Relaxed structures from a DFT study of interstitial O near the interface of amorphous HfO2 on amorphous InGaZn4O7

They can include metastable forms and reference structures, such as a clean host or a free molecule. Learned potentials proposed many of the starting structures, and made any amorphous part.

A periodic cell (Ga11Hf40In11O158Zn44, charge +2), relaxed in r2SCAN:
264
Lattice="11 0 0 0 11 0 0 0 26.5684" pbc="T T T"
O 4.395 8.613 0.131
O 10.943 7.114 0.55
O 2.949 6.475 0.664
In 1.453 2.518 0.851
O 6.756 8.963 0.941
O 9.712 9.492 0.878
Zn 7.339 7.114 1.127
Zn 0.146 10.786 1.053
O 6.183 5.547 1.313
Zn 5.932 1.793 1.421
O 1.881 9.98 1.409
O 1.276 4.479 1.48
Zn 2.866 8.369 1.452
O 5.186 10.986 1.506
In 7.992 10.506 1.598
O 10.859 1.566 2.027
Zn 4.432 6.023 1.966
Zn 3.333 0.073 2.118
Zn 10.175 7.928 2.178
O 7.804 1.447 2.305
O 2.636 1.865 2.464
Zn 5.523 9.165 2.542
O 5.42 3.238 2.568
O 8.915 4.133 2.661
Zn 6.944 4.37 2.69
Ga 9.305 2.367 2.775
O 8.428 7.263 2.782
O 4.24 7.804 2.869
Zn 1.485 5.188 3.218
O 3.473 5.416 3.599
O 0.127 6.53 3.637
O 7.056 9.968 3.586
Zn 0.994 1.853 3.712
In 3.745 3.218 3.728
O 10.262 9.194 3.908
O 4.024 10.581 3.968
In 9.075 5.714 4.111
Zn 5.81 0.269 4.383
O 1.733 3.533 4.438
Zn 8.223 8.693 4.442
O 9.971 1.897 4.514
O 2.203 8.379 4.541
O 7.116 4.892 4.6
Ga 3.624 7.05 4.602
Zn 10.151 10.96 4.716
Ga 0.419 7.979 4.754
O 5.042 2.081 5.029
O 1.3 0.324 5.08
Ga 2.762 10.053 5.132
Zn 6.398 3.372 5.46
O 8.304 7.206 5.663
O 5.078 7.406 5.692
Zn 1.071 4.699 5.911
O 10.081 4.978 5.855
Zn 9.594 3.087 6.11
Zn 6.562 6.166 6.067
O 8.922 10.431 6.12
O 2.411 6.127 6.196
O 6.033 10.878 6.382
Ga 1.217 1.375 6.633
O 0.129 7.959 6.567
O 7.792 2.454 6.727
Zn 5.409 9.012 6.706
Zn 4.702 1.333 6.782
O 5.415 4.542 6.844
Ga 7.711 0.538 6.946
O 0.488 3.012 6.938
O 3.311 9.521 6.85
In 9.515 6.585 7.319
O 2.88 1.169 7.414
Zn 3.746 5.305 7.361
Zn 10.22 9.586 7.355
Zn 2.042 7.722 7.489
O 0.195 0.28 7.719
O 7.681 5.55 7.964
O 6.429 8.392 8.327
In 6.641 3.683 8.396
Ga 2.675 10.493 8.428
O 5.256 2.079 8.5
Zn 0.704 3.88 8.748
O 10.73 5.565 8.734
O 3.585 6.966 8.712
O 9.44 8.408 8.743
O 7.743 0.336 8.761
O 2.691 4.201 8.801
O 1.539 9.084 8.867
Zn 3.337 2.401 9.248
Ga 0.266 0.94 9.449
Zn 4.698 8.423 9.361
O 4.237 10.291 9.536
In 6.798 6.512 9.579
Zn 5.743 0.675 9.719
O 10.641 2.598 9.798
In 7.748 9.412 9.771
O 2.073 0.803 9.864
O 5.422 4.916 10.012
In 3.437 5.615 10.286
In 10.975 8.944 10.292
Zn 8.342 1.399 10.409
O 7.391 3.135 10.396
O 10.142 10.877 10.39
Ga 10.281 5.903 10.453
O 5.983 7.978 10.838
O 8.438 6.139 10.883
O 4.231 1.97 11.032
O 6.933 0.014 11.104
O 0.48 7.122 11.113
Zn 5.615 3.371 11.353
O 1.856 3.531 11.376
In 3.335 10.804 11.448
O 8.911 8.892 11.494
Zn 8.403 4.275 11.643
Zn 10.85 2.656 11.776
O 10.378 4.569 11.754
O 2.189 4.821 11.865
O 1.594 9.709 11.92
O 3.703 6.794 12.138
Zn 2.032 7.856 12.179
Zn 9.419 10.646 12.238
O 9.114 1.628 12.291
Zn 2.821 2.278 12.442
Zn 8.302 7.406 12.538
Ga 5.158 7.903 12.566
O 4.721 9.708 12.605
Zn 6.401 10.77 12.937
O 0.974 1.662 13.034
O 5.116 4.026 13.132
Zn 0.246 5.594 13.177
O 3.688 0.872 13.448
O 6.556 7.024 13.417
O 8.152 4.106 13.569
Zn 3.473 5.108 13.605
Zn 1.025 10.786 13.702
O 6.525 1.627 13.79
O 1.357 7.099 13.813
Ga 8.275 2.274 13.859
O 9.554 6.648 13.889
O 10.178 9.96 13.879
Zn 6.467 5.087 13.96
O 2.912 3.202 14.226
O 7.135 9.586 14.298
Zn 10.72 8.146 14.395
Zn 4.076 10.21 14.621
Hf 4.813 2.25 14.69
O 10.87 4.23 14.663
O 4.492 8.181 14.724
O 2.163 9.709 14.899
Hf 1.102 2.669 14.969
O 9.303 1.518 15.188
Hf 9.232 5.238 15.395
O 3.079 5.722 15.427
Hf 8.723 10.321 15.377
Hf 2.559 7.684 15.45
Hf 6.492 7.837 15.534
O 7.234 5.88 15.618
O 0.965 0.87 15.678
O 4.742 0.665 15.978
O 5.07 3.746 16.022
O 8.46 8.322 16.104
O 8.167 3.74 16.244
O 0.634 7.918 16.188
O 7.505 0.464 16.532
O 10.232 9.978 16.622
O 1.876 3.28 16.759
Hf 1.298 10.267 16.898
O 5.349 6.555 17.019
O 5.856 9.097 17.007
Hf 3.371 4.637 17.143
Hf 8.716 2.043 17.236
O 9.792 6.013 17.15
O 2.893 8.774 17.198
Hf 6.585 4.712 17.399
Hf 10.078 8.023 17.488
Hf 5.827 0.066 17.664
O 1.96 0.675 18.117
O 10.248 3.503 18.058
Hf 4.458 7.919 18.202
O 10.153 1.015 18.297
O 7.23 2.858 18.339
O 2.948 6.237 18.313
Hf 0.907 2.289 18.5
O 4.876 4.255 18.5
O 0.304 9.39 18.66
O 7.666 5.798 18.753
O 8.723 8.655 18.922
O 7.492 0.289 18.989
O 4.731 9.87 18.977
O 5.072 1.478 19.2
O 2.305 3.801 19.185
Hf 9.554 5.086 19.197
O 0.268 6.84 19.328
Hf 9.351 10.59 19.576
O 5.622 7.402 19.836
Hf 4.166 3.214 20.091
Hf 1.827 5.666 20.087
Hf 7.195 1.976 20.309
Hf 7.646 7.665 20.302
O 8.638 3.621 20.384
Hf 1.057 8.758 20.383
O 0.627 1.985 20.507
O 2.744 7.559 20.622
O 2.385 10.295 20.579
Hf 4.343 10.959 20.563
O 10.942 4.657 20.736
O 8.97 1.112 20.849
O 8.962 6.378 20.957
O 5.882 3.397 21.107
O 10.868 10.335 21.062
O 3.321 1.659 21.191
O 3.557 4.98 21.188
O 8.337 9.506 21.292
O 6.155 0.507 21.426
Hf 10.012 2.725 21.565
Hf 4.678 7.372 21.672
Hf 1.571 0.704 21.846
O 4.701 9.431 21.9
O 10.949 7.975 22.065
O 6.701 7.969 22.164
O 1.393 5.929 22.316
Hf 10.218 5.892 22.48
O 5.752 5.869 22.636
O 7.852 2.525 22.686
Hf 6.599 10.02 22.701
Hf 9.888 9.848 22.857
O 10.831 1.152 22.954
O 1.73 3.247 22.964
Hf 6.518 4.048 22.961
O 1.612 9.721 23.026
Hf 2.949 4.683 23.145
O 10.304 3.93 23.2
O 3.561 7.251 23.365
O 8.276 5.453 23.486
Hf 1.534 7.704 23.468
O 4.615 3.475 23.63
O 8.282 10.869 23.566
O 2.362 0.985 23.793
O 8.839 8.238 23.775
Hf 7.099 7.072 24.105
O 5.726 0.601 24.236
Hf 0.545 2.465 24.491
O 10.956 6.714 24.48
O 6.063 8.888 24.502
Hf 7.736 1.475 24.653
Hf 4.05 1.875 24.844
O 10.767 9.672 24.756
Zn 9.124 4.112 24.875
O 2.451 5.662 24.87
O 7.163 3.553 24.983
Hf 1.833 10.424 25.029
O 9.524 2.123 25.113
O 5.591 6.103 25.255
O 2.148 8.402 25.285
Hf 3.898 7.148 25.482
O 2.408 2.903 25.599
Hf 9.843 8.093 25.649
O 10.984 4.098 25.734
O 3.667 0.031 25.772
O 8.161 7.023 25.925
O 0.794 0.891 26.043
Hf 5.558 10.176 26.058
O 7.295 0.364 26.318
Zn 5.912 4.411 26.271
O 5.142 2.608 26.377
Hf 1.083 5.639 26.412

A periodic cell (Ga11Hf40In11O158Zn44, charge +2), relaxed in r2SCAN:
264
Lattice="11 0 0 0 11 0 0 0 26.5684" pbc="T T T"
O 4.404 8.603 0.127
O 10.946 7.12 0.552
O 2.944 6.48 0.672
In 1.456 2.531 0.841
O 6.758 8.963 0.944
O 9.711 9.496 0.882
Zn 0.135 10.798 1.049
Zn 7.342 7.116 1.127
O 6.185 5.548 1.304
O 1.888 9.989 1.338
Zn 5.929 1.795 1.433
Zn 2.864 8.374 1.434
O 1.272 4.484 1.483
O 5.187 10.988 1.494
In 7.993 10.508 1.603
O 10.863 1.572 2.021
Zn 4.435 6.016 1.953
Zn 3.327 0.082 2.09
Zn 10.174 7.942 2.174
O 7.808 1.457 2.287
O 2.638 1.872 2.454
Zn 5.519 9.187 2.532
O 5.425 3.247 2.573
O 8.925 4.144 2.628
Zn 6.956 4.372 2.674
Ga 9.308 2.377 2.758
O 8.429 7.275 2.775
O 4.25 7.81 2.861
Zn 1.476 5.187 3.225
O 3.467 5.42 3.573
O 0.132 6.553 3.62
O 7.045 9.983 3.585
Zn 0.992 1.871 3.704
In 3.745 3.222 3.728
O 10.261 9.218 3.897
O 4.012 10.588 3.946
In 9.094 5.722 4.082
Zn 5.789 0.261 4.404
O 1.737 3.538 4.441
Zn 8.238 8.739 4.45
O 9.961 1.916 4.502
Ga 3.578 7.079 4.539
O 2.187 8.43 4.494
O 7.142 4.894 4.58
Ga 0.416 7.999 4.743
Zn 10.149 10.984 4.712
O 5.041 2.081 5.025
O 1.289 0.349 5.073
Ga 2.75 10.09 5.122
Zn 6.412 3.37 5.436
O 8.315 7.232 5.641
O 10.084 4.992 5.834
O 4.986 7.307 5.772
Zn 1.093 4.701 5.934
Zn 6.637 6.171 6.036
Zn 9.576 3.104 6.096
O 2.368 6.181 6.118
O 8.889 10.424 6.082
O 5.988 10.867 6.397
Ga 1.204 1.39 6.634
O 0.114 7.995 6.555
O 7.776 2.451 6.712
Zn 4.692 1.373 6.789
O 5.413 4.518 6.803
Zn 5.314 8.988 6.801
O 3.283 9.541 6.84
Ga 7.681 0.533 6.916
O 0.468 3.026 6.934
Zn 4.03 5.776 7.072
In 9.509 6.6 7.295
Zn 10.183 9.609 7.349
O 2.867 1.176 7.407
Zn 2 7.774 7.465
O 0.134 0.314 7.69
O 7.653 5.582 7.92
In 6.59 3.721 8.402
O 6.324 8.405 8.379
O 5.222 2.094 8.533
O 3.606 7.033 8.549
Ga 2.687 10.51 8.452
O 7.718 0.327 8.731
O 10.667 5.569 8.709
O 9.413 8.419 8.73
Zn 0.591 3.872 8.756
O 1.517 9.122 8.863
O 2.484 4.144 9.057
Zn 3.303 2.417 9.241
Ga 0.241 0.939 9.43
Zn 5.801 0.606 9.611
In 6.817 6.573 9.551
Zn 4.645 8.415 9.62
O 4.23 10.33 9.585
O 2.042 0.818 9.841
O 10.562 2.574 9.816
In 7.774 9.425 9.813
O 5.428 4.997 9.984
In 3.4 5.671 10.115
In 10.966 8.951 10.29
Zn 8.34 1.436 10.386
O 7.344 3.157 10.399
Ga 10.29 5.918 10.442
O 10.101 10.884 10.356
O 8.452 6.137 10.858
O 6.31 8.117 10.907
O 0.561 7.098 11.022
O 6.966 0.062 11.089
O 4.048 2.178 11.089
Zn 5.541 3.442 11.337
O 3.79 7.485 11.362
O 9.036 8.881 11.512
In 3.331 10.958 11.49
Zn 8.387 4.288 11.614
O 10.372 4.56 11.721
Zn 10.759 2.642 11.774
O 1.576 9.836 11.956
Zn 2.058 7.939 12.089
O 1.851 4.305 12.178
O 2.953 5.182 12.165
Zn 9.456 10.66 12.235
O 9.09 1.615 12.306
Zn 2.751 2.516 12.498
Zn 8.284 7.412 12.493
Ga 5.205 8.033 12.507
O 4.772 9.84 12.624
Zn 6.467 10.819 12.927
O 0.971 1.816 13.01
O 5.217 3.959 13.228
Zn 0.308 5.543 13.172
O 3.675 0.964 13.449
O 6.527 7.014 13.369
O 8.21 4.113 13.552
O 1.41 7.129 13.711
Zn 1.049 10.862 13.698
O 6.573 1.596 13.859
Ga 8.296 2.288 13.875
Zn 6.553 5.105 13.928
O 9.574 6.649 13.854
O 10.203 10.001 13.892
Zn 3.704 4.97 14.025
Zn 10.734 8.158 14.291
O 7.16 9.563 14.274
O 2.945 3.175 14.408
O 4.478 8.109 14.588
Zn 4.082 10.242 14.566
Hf 4.838 2.202 14.73
O 10.875 4.266 14.706
O 2.2 9.745 14.894
Hf 1.093 2.7 15.019
O 9.33 1.544 15.207
Hf 9.247 5.276 15.396
Hf 2.543 7.714 15.38
Hf 8.734 10.322 15.375
Hf 6.497 7.846 15.492
O 0.975 0.856 15.614
O 3.013 5.754 15.596
O 7.243 5.901 15.6
O 4.744 0.629 15.997
O 5.031 3.755 16.063
O 0.609 7.927 16.105
O 8.461 8.328 16.099
O 8.168 3.767 16.241
O 7.521 0.457 16.542
O 10.235 9.998 16.629
O 1.812 3.286 16.83
Hf 1.306 10.264 16.873
O 5.363 6.542 17.016
O 5.825 9.09 16.952
Hf 8.727 2.062 17.223
O 9.801 6.022 17.166
O 2.882 8.726 17.168
Hf 3.337 4.614 17.271
Hf 6.574 4.711 17.39
Hf 10.089 8.03 17.464
Hf 5.834 0.043 17.67
O 1.933 0.678 18.091
O 10.233 3.501 18.072
Hf 4.457 7.894 18.181
O 10.137 1.015 18.309
O 7.219 2.83 18.322
O 2.987 6.233 18.437
Hf 0.879 2.278 18.537
O 4.892 4.239 18.55
O 0.335 9.36 18.631
O 7.661 5.786 18.757
O 8.74 8.63 18.92
O 7.471 0.241 19.006
O 4.727 9.844 18.964
O 5.067 1.46 19.208
O 2.316 3.792 19.22
Hf 9.551 5.087 19.212
O 0.283 6.822 19.356
Hf 9.338 10.574 19.577
O 5.612 7.394 19.835
Hf 4.173 3.193 20.136
Hf 1.815 5.651 20.159
Hf 7.19 1.955 20.291
Hf 7.643 7.649 20.298
O 8.628 3.604 20.38
Hf 1.047 8.742 20.379
O 0.616 1.971 20.533
O 2.38 10.283 20.579
Hf 4.34 10.931 20.562
O 2.7 7.545 20.737
O 8.957 1.096 20.847
O 10.927 4.641 20.757
O 8.953 6.364 20.971
O 5.895 3.366 21.128
O 10.859 10.316 21.052
O 3.326 1.631 21.208
O 3.569 4.961 21.233
O 8.335 9.489 21.287
O 6.151 0.494 21.429
Hf 9.987 2.714 21.585
Hf 4.684 7.34 21.679
Hf 1.569 0.688 21.861
O 4.705 9.408 21.897
O 10.954 7.95 22.065
O 6.704 7.953 22.163
O 1.387 5.882 22.353
Hf 10.208 5.886 22.507
O 5.783 5.849 22.636
O 7.887 2.519 22.702
Hf 6.607 10.005 22.691
Hf 9.905 9.83 22.863
O 10.823 1.128 22.963
O 1.73 3.204 22.953
Hf 6.533 4.029 22.975
O 1.58 9.715 23.033
O 10.31 3.914 23.217
Hf 2.943 4.64 23.18
O 3.585 7.229 23.383
Hf 1.561 7.689 23.446
O 8.289 5.434 23.51
O 4.627 3.455 23.636
O 8.289 10.847 23.563
O 2.364 0.958 23.805
O 8.858 8.21 23.764
Hf 7.106 7.061 24.104
O 5.736 0.593 24.238
Hf 0.545 2.446 24.494
O 10.976 6.714 24.486
O 6.079 8.878 24.499
Hf 7.751 1.451 24.657
Hf 4.058 1.853 24.847
O 10.755 9.682 24.777
Zn 9.13 4.092 24.896
O 2.465 5.642 24.889
O 7.168 3.529 24.994
O 9.531 2.108 25.134
Hf 1.831 10.408 25.052
O 5.6 6.087 25.253
O 2.154 8.385 25.272
Hf 3.906 7.132 25.486
O 2.416 2.899 25.581
O 10.995 4.086 25.743
Hf 9.85 8.089 25.65
O 3.676 0.016 25.771
O 8.162 7.027 25.927
O 0.801 0.895 26.047
Hf 5.569 10.165 26.053
O 7.308 0.344 26.313
Zn 5.914 4.396 26.271
O 5.138 2.598 26.383
Hf 1.082 5.643 26.414

A periodic cell (Ga11Hf40In11O158Zn44), relaxed in r2SCAN:
264
Lattice="11 0 0 0 11 0 0 0 26.5684" pbc="T T T"
O 4.376 8.602 0.127
O 10.947 7.107 0.551
O 2.942 6.45 0.653
In 1.369 2.548 0.831
O 6.728 8.941 0.937
O 9.674 9.474 0.876
Zn 0.081 10.792 1.032
Zn 7.284 7.086 1.098
O 6.122 5.53 1.335
O 1.841 9.977 1.299
Zn 5.881 1.776 1.412
Zn 2.817 8.357 1.399
O 1.252 4.498 1.492
O 5.161 10.969 1.477
In 7.947 10.472 1.617
Zn 3.292 0.094 2.002
O 10.779 1.558 2.035
Zn 4.377 6.014 1.999
Zn 10.124 7.91 2.149
O 7.721 1.397 2.381
O 2.547 1.854 2.44
Zn 5.444 9.148 2.512
O 5.325 3.195 2.577
O 8.839 4.083 2.634
Zn 6.856 4.301 2.674
Ga 9.228 2.321 2.812
O 8.388 7.249 2.761
O 4.125 7.805 2.88
Zn 1.416 5.181 3.238
O 3.398 5.412 3.635
O 0.083 6.559 3.604
O 6.986 9.928 3.586
Zn 0.924 1.821 3.692
In 3.656 3.195 3.72
O 10.189 9.244 3.874
O 3.985 10.615 3.857
In 8.982 5.685 4.038
Zn 5.78 0.296 4.326
O 1.642 3.5 4.455
Zn 8.178 8.698 4.459
O 9.885 1.859 4.561
O 7.035 4.803 4.591
Ga 3.491 7.062 4.628
Ga 0.347 8.027 4.7
O 2.136 8.444 4.658
Zn 10.079 10.936 4.844
O 4.937 2.066 5.05
O 1.26 0.384 5.12
Ga 2.743 10.147 5.062
Zn 6.287 3.335 5.524
O 8.098 7.152 5.608
O 4.94 7.454 5.694
O 9.977 4.953 5.759
Zn 0.994 4.68 5.936
Zn 6.366 6.162 5.881
Zn 9.508 3.085 6.13
O 2.338 6.077 6.215
O 8.876 10.258 6.221
O 6.11 10.908 6.336
O 10.898 7.912 6.449
Ga 1.084 1.493 6.645
Zn 5.441 9.058 6.639
Zn 4.552 1.152 6.709
O 3.581 10.025 6.715
O 7.761 2.406 6.789
O 5.386 4.642 6.893
Ga 7.752 0.494 6.988
O 0.357 3.121 7.035
In 9.363 6.527 7.171
O 2.725 1.37 7.488
Zn 3.684 5.36 7.496
Zn 10.336 9.488 7.482
O 10.838 0.448 7.558
Zn 1.558 7.267 7.697
O 7.805 5.408 8.153
O 6.361 8.366 8.265
Ga 2.657 10.555 8.298
O 5.199 2.06 8.382
In 6.588 3.66 8.41
O 0.05 6.039 8.431
O 1.396 9.145 8.386
O 9.384 8.142 8.837
O 7.656 0.247 8.864
Zn 0.529 4.095 8.899
O 2.549 4.24 8.87
O 3.332 6.917 8.865
Zn 3.315 2.488 9.092
Zn 5.699 0.452 9.307
Ga 10.944 0.992 9.3
Zn 4.586 8.322 9.282
O 4.125 10.24 9.483
In 6.752 6.423 9.611
O 1.711 0.493 9.735
In 7.798 9.271 9.685
O 10.535 2.627 9.842
O 5.29 4.899 9.993
Ga 10.255 6.759 10.057
O 10.073 10.67 10.292
O 7.357 3.303 10.448
In 0.856 9.568 10.38
In 3.254 5.494 10.485
O 0.024 5.079 10.634
Zn 7.877 1.449 10.669
O 5.911 7.945 10.721
O 3.849 2.197 10.947
O 8.522 6.377 10.893
O 0.426 7.721 11.122
O 6.193 0.559 11.183
Zn 5.508 3.307 11.331
In 3.877 0.072 11.545
Zn 8.493 4.506 11.567
O 8.107 9.311 11.744
Zn 10.718 2.499 11.767
O 10.482 4.503 11.872
O 3.718 6.843 12.126
O 2.078 9.906 12.05
O 2.318 4.59 12.171
Zn 9.524 10.573 12.179
O 9.03 1.518 12.266
Zn 2.147 7.977 12.293
Zn 2.666 2.625 12.437
Ga 5.22 7.857 12.472
Zn 8.311 7.548 12.601
O 4.885 9.633 12.711
Zn 6.638 10.585 12.846
O 0.966 1.799 13.014
O 5.193 3.943 13.166
Zn 0.705 5.412 13.163
O 6.552 6.992 13.394
O 3.815 0.936 13.466
O 8.259 4.121 13.493
Zn 3.559 5.03 13.677
Zn 1.207 10.88 13.737
O 1.425 7.11 13.812
O 10.309 9.954 13.806
O 6.644 1.56 13.904
Ga 8.319 2.295 13.876
Zn 6.537 5.055 13.939
O 9.535 6.728 13.878
O 2.966 3.137 14.428
Zn 10.8 8.12 14.366
O 7.213 9.548 14.393
Zn 4.179 10.202 14.624
Hf 4.892 2.181 14.703
O 10.96 4.296 14.672
O 4.556 8.171 14.88
O 2.257 9.684 14.933
Hf 1.146 2.686 15.037
O 9.411 1.542 15.168
Hf 9.299 5.299 15.338
Hf 8.825 10.325 15.371
O 3.129 5.709 15.455
Hf 2.63 7.676 15.494
O 1.082 0.837 15.626
O 7.273 5.879 15.593
Hf 6.54 7.837 15.554
O 4.832 0.632 16.045
O 5.131 3.744 16.047
O 8.542 8.331 16.142
O 8.239 3.757 16.197
O 0.69 7.875 16.189
O 7.642 0.422 16.586
O 10.349 9.97 16.577
O 1.844 3.303 16.849
Hf 1.385 10.259 16.907
Hf 3.421 4.599 17.145
O 9.836 6.007 17.142
O 5.41 6.511 17.063
O 5.963 9.047 17.092
Hf 8.793 2.076 17.207
O 2.925 8.746 17.26
Hf 6.621 4.687 17.37
Hf 10.135 8.017 17.476
Hf 5.912 0.025 17.696
O 1.99 0.687 18.13
O 10.273 3.49 18.076
Hf 4.515 7.889 18.223
O 10.181 0.999 18.297
O 7.282 2.812 18.312
O 2.998 6.191 18.33
O 4.918 4.218 18.518
Hf 0.932 2.279 18.552
O 7.702 5.77 18.745
O 0.353 9.386 18.661
O 8.791 8.64 18.941
O 4.75 9.859 18.985
O 7.503 0.223 19.059
O 5.125 1.463 19.235
Hf 9.576 5.082 19.196
O 2.338 3.765 19.256
O 0.319 6.828 19.345
Hf 9.389 10.582 19.585
O 5.663 7.386 19.859
Hf 4.209 3.192 20.11
Hf 1.865 5.643 20.102
Hf 7.221 1.951 20.317
Hf 7.686 7.673 20.315
O 8.66 3.604 20.382
Hf 1.084 8.733 20.384
O 0.639 1.96 20.543
O 2.777 7.539 20.632
O 2.411 10.27 20.606
Hf 4.371 10.939 20.577
O 10.957 4.642 20.749
O 8.999 1.095 20.859
O 8.995 6.373 20.945
O 5.922 3.385 21.122
O 10.897 10.309 21.073
O 3.348 1.632 21.213
O 3.602 4.979 21.211
O 8.369 9.489 21.311
O 6.175 0.495 21.458
Hf 10.018 2.715 21.585
Hf 4.705 7.341 21.688
Hf 1.593 0.679 21.872
O 4.729 9.408 21.904
O 10.97 7.954 22.078
O 6.727 7.951 22.175
O 1.422 5.909 22.323
Hf 10.234 5.868 22.48
O 7.882 2.509 22.688
O 5.758 5.852 22.674
Hf 6.61 10.008 22.729
O 1.75 3.21 22.947
Hf 9.904 9.845 22.869
O 10.835 1.119 22.958
Hf 6.558 4.032 22.985
Hf 2.964 4.639 23.148
O 1.623 9.701 23.063
O 10.325 3.914 23.222
O 3.585 7.283 23.383
O 8.295 5.453 23.453
Hf 1.553 7.683 23.476
O 4.635 3.446 23.634
O 8.294 10.857 23.581
O 2.331 0.963 23.833
O 8.851 8.229 23.787
Hf 7.117 7.041 24.102
O 5.733 0.559 24.25
Hf 0.55 2.436 24.483
O 10.967 6.686 24.492
O 6.072 8.855 24.515
Hf 7.764 1.479 24.67
O 10.76 9.671 24.783
Hf 4.048 1.863 24.862
Zn 9.149 4.109 24.911
O 2.467 5.65 24.854
O 7.185 3.553 24.989
O 9.548 2.076 25.118
Hf 1.826 10.396 25.082
O 5.605 6.09 25.274
O 2.122 8.361 25.312
Hf 3.918 7.133 25.478
O 2.4 2.897 25.596
Hf 9.84 8.075 25.647
O 3.668 0.009 25.777
O 0.001 4.068 25.769
O 8.178 6.98 25.927
O 0.787 0.889 26.067
Hf 5.566 10.162 26.054
O 7.3 0.364 26.338
Zn 5.893 4.38 26.268
O 5.107 2.587 26.374
Hf 1.091 5.644 26.393
